Relaxed structures from a DFT study of the etch step *NH + HBr(g) → Br (on 1 Ga) + *NH-H (HBr splitting its H-Br bond; once the site has reacted with 1 HBr) on bare GaN(10-10)

They can include metastable forms, forms that only their symmetry keeps from distorting, and reference structures, such as a clean host or a free molecule. Many lattices were held, and may come from another functional. Learned potentials proposed many of the starting structures, and made any amorphous part.

A slab (2 Br, 48 Ga, 2 H and 48 N atoms), relaxed in r2SCAN+rVV10 with the first 48 atoms held:
100
Lattice="10.8451 0 0 -4.9375 9.0948 0 0 0 25" pbc="T T F"
N 8.517 0.959 6
N 0.464 2.475 6
N 3.256 3.991 6
N 6.048 5.507 6
N -2.005 7.022 6
N 0.787 8.538 6
Ga 1.319 0.9 6.248
Ga 4.111 2.416 6.248
Ga 6.903 3.932 6.249
Ga -1.15 5.448 6.248
Ga 1.642 6.963 6.248
Ga 4.434 8.479 6.248
Ga 6.825 0.746 6.797
Ga -1.228 2.262 6.797
Ga 1.564 3.777 6.797
Ga 4.356 5.293 6.797
Ga -3.697 6.809 6.797
Ga -0.904 8.325 6.797
N 3.105 0.939 6.881
N 5.897 2.455 6.882
N -2.155 3.97 6.882
N 0.637 5.486 6.881
N 3.429 7.002 6.881
N -4.624 8.518 6.881
N 7.118 0.207 8.729
N -0.935 1.723 8.729
N 1.857 3.238 8.729
N 4.649 4.754 8.729
N -3.404 6.27 8.729
N -0.612 7.786 8.729
Ga -0.011 0.02 8.779
Ga 2.781 1.536 8.779
Ga 5.574 3.052 8.779
Ga -2.48 4.567 8.779
Ga 0.313 6.083 8.779
Ga 3.105 7.599 8.779
N 1.699 0.199 9.649
Ga 8.215 1.515 9.622
N 4.491 1.715 9.649
Ga 0.163 3.03 9.622
N 7.283 3.232 9.65
Ga 2.955 4.546 9.622
N -0.77 4.747 9.649
Ga 5.747 6.062 9.622
N 2.023 6.262 9.649
Ga -2.306 7.577 9.622
N 4.815 7.778 9.649
Ga 0.486 9.093 9.622
Ga 1.394 0.761 11.497
N 8.517 0.953 11.482
Ga 4.19 2.274 11.507
N 0.465 2.474 11.48
Ga 6.975 3.79 11.511
N 3.256 3.988 11.485
Ga -1.073 5.303 11.51
N 6.051 5.511 11.484
Ga 1.719 6.827 11.512
N -2.003 7.018 11.475
Ga 4.511 8.331 11.507
N 0.779 8.538 11.486
Ga 6.805 0.775 12.356
N 3.085 0.953 12.4
Ga -1.249 2.298 12.35
N 5.879 2.479 12.414
Ga 1.539 3.818 12.355
N 8.67 3.996 12.402
Ga 4.343 5.327 12.356
N 0.623 5.519 12.405
Ga -3.692 6.833 12.379
N 3.417 7.03 12.415
Ga -0.93 8.332 12.382
N -4.626 8.542 12.401
N 9.923 1.69 14.234
N 1.869 3.207 14.246
N -3.386 6.267 14.247
N 7.128 0.179 14.258
Ga 2.837 1.53 14.265
Ga -2.469 4.547 14.335
N 4.663 4.729 14.257
Ga 0.323 6.059 14.342
N -0.623 7.764 14.254
Ga 5.867 9.062 14.267
Ga 5.59 3.017 14.352
Ga 3.12 7.564 14.354
Ga 5.337 0.126 14.896
Ga 8.136 1.662 14.884
Ga 0.083 3.16 14.921
Ga 2.872 4.689 14.886
Ga 5.684 6.201 14.897
N 1.704 0.188 15.079
N 7.282 3.237 15.148
N -0.773 4.747 15.118
N 4.481 1.712 15.155
N 2.017 6.264 15.153
Ga -2.307 7.567 15.186
N 4.82 7.784 15.161
H 1.582 0.439 16.06
Br -2.164 7.227 17.49
Br 0.12 2.62 17.681
H 0.645 1.322 17.986

A slab (2 Br, 48 Ga, 2 H and 48 N atoms), relaxed in r2SCAN+rVV10 with the first 48 atoms held:
100
Lattice="10.8451 0 0 -4.9375 9.0948 0 0 0 25" pbc="T T F"
N 8.517 0.959 6
N 0.464 2.475 6
N 3.256 3.991 6
N 6.048 5.507 6
N -2.005 7.022 6
N 0.787 8.538 6
Ga 1.319 0.9 6.248
Ga 4.111 2.416 6.248
Ga 6.903 3.932 6.249
Ga -1.15 5.448 6.248
Ga 1.642 6.963 6.248
Ga 4.434 8.479 6.248
Ga 6.825 0.746 6.797
Ga -1.228 2.262 6.797
Ga 1.564 3.777 6.797
Ga 4.356 5.293 6.797
Ga -3.697 6.809 6.797
Ga -0.904 8.325 6.797
N 3.105 0.939 6.881
N 5.897 2.455 6.882
N -2.155 3.97 6.882
N 0.637 5.486 6.881
N 3.429 7.002 6.881
N -4.624 8.518 6.881
N 7.118 0.207 8.729
N -0.935 1.723 8.729
N 1.857 3.238 8.729
N 4.649 4.754 8.729
N -3.404 6.27 8.729
N -0.612 7.786 8.729
Ga -0.011 0.02 8.779
Ga 2.781 1.536 8.779
Ga 5.574 3.052 8.779
Ga -2.48 4.567 8.779
Ga 0.313 6.083 8.779
Ga 3.105 7.599 8.779
N 1.699 0.199 9.649
Ga 8.215 1.515 9.622
N 4.491 1.715 9.649
Ga 0.163 3.03 9.622
N 7.283 3.232 9.65
Ga 2.955 4.546 9.622
N -0.77 4.747 9.649
Ga 5.747 6.062 9.622
N 2.023 6.262 9.649
Ga -2.306 7.577 9.622
N 4.815 7.778 9.649
Ga 0.486 9.093 9.622
Ga 1.394 0.761 11.496
N 8.518 0.954 11.482
Ga 4.19 2.274 11.507
N 0.465 2.474 11.48
Ga 6.976 3.79 11.512
N 3.258 3.988 11.483
Ga -1.073 5.303 11.511
N 6.053 5.511 11.485
Ga 1.719 6.827 11.512
N -2.003 7.018 11.475
Ga 4.511 8.331 11.506
N 0.779 8.538 11.486
Ga 6.805 0.775 12.356
N 3.086 0.954 12.4
Ga -1.248 2.299 12.35
N 5.879 2.479 12.414
Ga 1.54 3.818 12.351
N 8.67 3.997 12.403
Ga 4.344 5.327 12.355
N 0.623 5.519 12.404
Ga -3.691 6.833 12.381
N 3.417 7.03 12.414
Ga -0.93 8.333 12.382
N -4.625 8.542 12.4
N 9.925 1.692 14.236
N 1.873 3.209 14.237
N 7.128 0.18 14.257
Ga 2.838 1.532 14.265
Ga -2.467 4.548 14.337
N 4.665 4.73 14.256
Ga 0.322 6.061 14.341
N -3.384 6.268 14.251
N -0.623 7.767 14.253
Ga 5.868 9.063 14.264
Ga 5.589 3.019 14.352
Ga 3.12 7.565 14.353
Ga 5.336 0.129 14.896
Ga 8.137 1.663 14.881
Ga 0.09 3.162 14.913
Ga 2.873 4.691 14.882
Ga 5.685 6.203 14.897
N 1.704 0.189 15.078
N 7.282 3.237 15.147
N -0.771 4.747 15.119
N 4.479 1.715 15.159
N 2.017 6.264 15.15
Ga -2.304 7.57 15.187
N 4.82 7.786 15.157
H 1.57 0.436 16.059
Br -2.134 7.239 17.49
Br 0.301 2.732 17.677
H 0.941 1.499 18.027

A slab (2 Br, 48 Ga, 2 H and 48 N atoms), relaxed in r2SCAN+rVV10 with the first 48 atoms held:
100
Lattice="10.8451 0 0 -4.9375 9.0948 0 0 0 25" pbc="T T F"
N 8.517 0.959 6
N 0.464 2.475 6
N 3.256 3.991 6
N 6.048 5.507 6
N -2.005 7.022 6
N 0.787 8.538 6
Ga 1.319 0.9 6.248
Ga 4.111 2.416 6.248
Ga 6.903 3.932 6.249
Ga -1.15 5.448 6.248
Ga 1.642 6.963 6.248
Ga 4.434 8.479 6.248
Ga 6.825 0.746 6.797
Ga -1.228 2.262 6.797
Ga 1.564 3.777 6.797
Ga 4.356 5.293 6.797
Ga -3.697 6.809 6.797
Ga -0.904 8.325 6.797
N 3.105 0.939 6.881
N 5.897 2.455 6.882
N -2.155 3.97 6.882
N 0.637 5.486 6.881
N 3.429 7.002 6.881
N -4.624 8.518 6.881
N 7.118 0.207 8.729
N -0.935 1.723 8.729
N 1.857 3.238 8.729
N 4.649 4.754 8.729
N -3.404 6.27 8.729
N -0.612 7.786 8.729
Ga -0.011 0.02 8.779
Ga 2.781 1.536 8.779
Ga 5.574 3.052 8.779
Ga -2.48 4.567 8.779
Ga 0.313 6.083 8.779
Ga 3.105 7.599 8.779
N 1.699 0.199 9.649
Ga 8.215 1.515 9.622
N 4.491 1.715 9.649
Ga 0.163 3.03 9.622
N 7.283 3.232 9.65
Ga 2.955 4.546 9.622
N -0.77 4.747 9.649
Ga 5.747 6.062 9.622
N 2.023 6.262 9.649
Ga -2.306 7.577 9.622
N 4.815 7.778 9.649
Ga 0.486 9.093 9.622
Ga 1.395 0.76 11.497
N 8.518 0.953 11.482
Ga 4.19 2.274 11.507
N 0.465 2.474 11.48
Ga 6.977 3.79 11.512
N 3.258 3.988 11.483
Ga -1.072 5.303 11.511
N 6.053 5.511 11.485
Ga 1.72 6.827 11.512
N -2.003 7.018 11.475
Ga 4.512 8.331 11.507
N 0.78 8.538 11.486
Ga -1.248 2.298 12.35
Ga 6.806 0.774 12.357
N 3.086 0.953 12.401
N 5.879 2.478 12.414
Ga 1.541 3.818 12.351
N 8.671 3.996 12.403
Ga 4.345 5.326 12.356
N 0.624 5.519 12.404
Ga -3.69 6.832 12.381
N 3.418 7.03 12.415
Ga -0.929 8.332 12.382
N -4.625 8.541 12.401
N 9.925 1.691 14.235
N 1.874 3.208 14.239
N 7.129 0.179 14.258
Ga 2.839 1.529 14.267
Ga -2.468 4.546 14.338
N 4.665 4.729 14.257
Ga 0.323 6.061 14.341
N -3.384 6.267 14.25
N -0.623 7.766 14.252
Ga 5.869 9.062 14.266
Ga 5.591 3.017 14.353
Ga 3.121 7.564 14.353
Ga 5.337 0.127 14.897
Ga 8.139 1.661 14.884
Ga 0.089 3.162 14.911
Ga 2.874 4.689 14.884
Ga 5.685 6.201 14.898
N 1.704 0.189 15.082
N 7.284 3.235 15.148
N -0.771 4.747 15.118
N 4.481 1.712 15.159
N 2.018 6.263 15.151
Ga -2.304 7.568 15.188
N 4.821 7.784 15.159
H 1.573 0.436 16.062
Br -2.137 7.235 17.49
Br 0.221 2.736 17.686
H 0.838 1.498 18.064

A slab (2 Br, 48 Ga, 2 H and 48 N atoms), relaxed in r2SCAN+rVV10 with the first 48 atoms held:
100
Lattice="10.8451 0 0 -4.9375 9.0948 0 0 0 25" pbc="T T F"
N 8.517 0.959 6
N 0.464 2.475 6
N 3.256 3.991 6
N 6.048 5.507 6
N -2.005 7.022 6
N 0.787 8.538 6
Ga 1.319 0.9 6.248
Ga 4.111 2.416 6.248
Ga 6.903 3.932 6.249
Ga -1.15 5.448 6.248
Ga 1.642 6.963 6.248
Ga 4.434 8.479 6.248
Ga 6.825 0.746 6.797
Ga -1.228 2.262 6.797
Ga 1.564 3.777 6.797
Ga 4.356 5.293 6.797
Ga -3.697 6.809 6.797
Ga -0.904 8.325 6.797
N 3.105 0.939 6.881
N 5.897 2.455 6.882
N -2.155 3.97 6.882
N 0.637 5.486 6.881
N 3.429 7.002 6.881
N -4.624 8.518 6.881
N 7.118 0.207 8.729
N -0.935 1.723 8.729
N 1.857 3.238 8.729
N 4.649 4.754 8.729
N -3.404 6.27 8.729
N -0.612 7.786 8.729
Ga -0.011 0.02 8.779
Ga 2.781 1.536 8.779
Ga 5.574 3.052 8.779
Ga -2.48 4.567 8.779
Ga 0.313 6.083 8.779
Ga 3.105 7.599 8.779
N 1.699 0.199 9.649
Ga 8.215 1.515 9.622
N 4.491 1.715 9.649
Ga 0.163 3.03 9.622
N 7.283 3.232 9.65
Ga 2.955 4.546 9.622
N -0.77 4.747 9.649
Ga 5.747 6.062 9.622
N 2.023 6.262 9.649
Ga -2.306 7.577 9.622
N 4.815 7.778 9.649
Ga 0.486 9.093 9.622
Ga 1.394 0.76 11.501
N 8.519 0.949 11.487
Ga 4.186 2.267 11.515
N 0.467 2.467 11.469
Ga 6.947 3.791 11.486
N 3.261 3.984 11.487
Ga -1.08 5.317 11.486
N 6.055 5.529 11.498
Ga 1.733 6.848 11.485
N -2.01 7.027 11.485
Ga 4.519 8.331 11.513
N 0.762 8.543 11.498
N 8.67 3.971 12.316
N 0.645 5.502 12.317
Ga 6.804 0.775 12.367
N 3.068 0.964 12.437
Ga -1.229 2.285 12.362
N 5.876 2.481 12.413
Ga 1.542 3.789 12.362
Ga 4.342 5.327 12.368
Ga -3.684 6.854 12.423
N 3.416 7.032 12.411
Ga -0.952 8.337 12.421
N -4.626 8.562 12.437
Ga 8.294 4.43 14.159
Ga 0.466 6.067 14.159
Ga 10.773 0.036 14.293
N 7.115 0.176 14.269
Ga 2.799 1.593 14.293
N -0.923 1.793 14.257
N 1.791 3.266 14.258
N 4.676 4.739 14.27
N -3.373 6.22 14.267
N -0.586 7.733 14.264
Ga 5.579 3.013 14.355
Ga 3.129 7.573 14.353
Ga 5.312 0.123 14.913
Ga 8.143 1.64 14.902
Ga 2.888 4.676 14.903
Ga 5.703 6.222 14.915
N -0.871 4.933 14.972
N 4.462 1.717 15.146
N 7.274 3.214 15.145
N 2.04 6.261 15.146
N 4.826 7.802 15.143
Ga 0.037 3.261 15.199
N 1.566 0.441 15.257
Ga -1.8 6.649 15.357
H -2.93 8.721 15.674
H 1.278 0.974 16.09
Br 0.332 2.71 17.452
Br -2.144 7.285 17.54
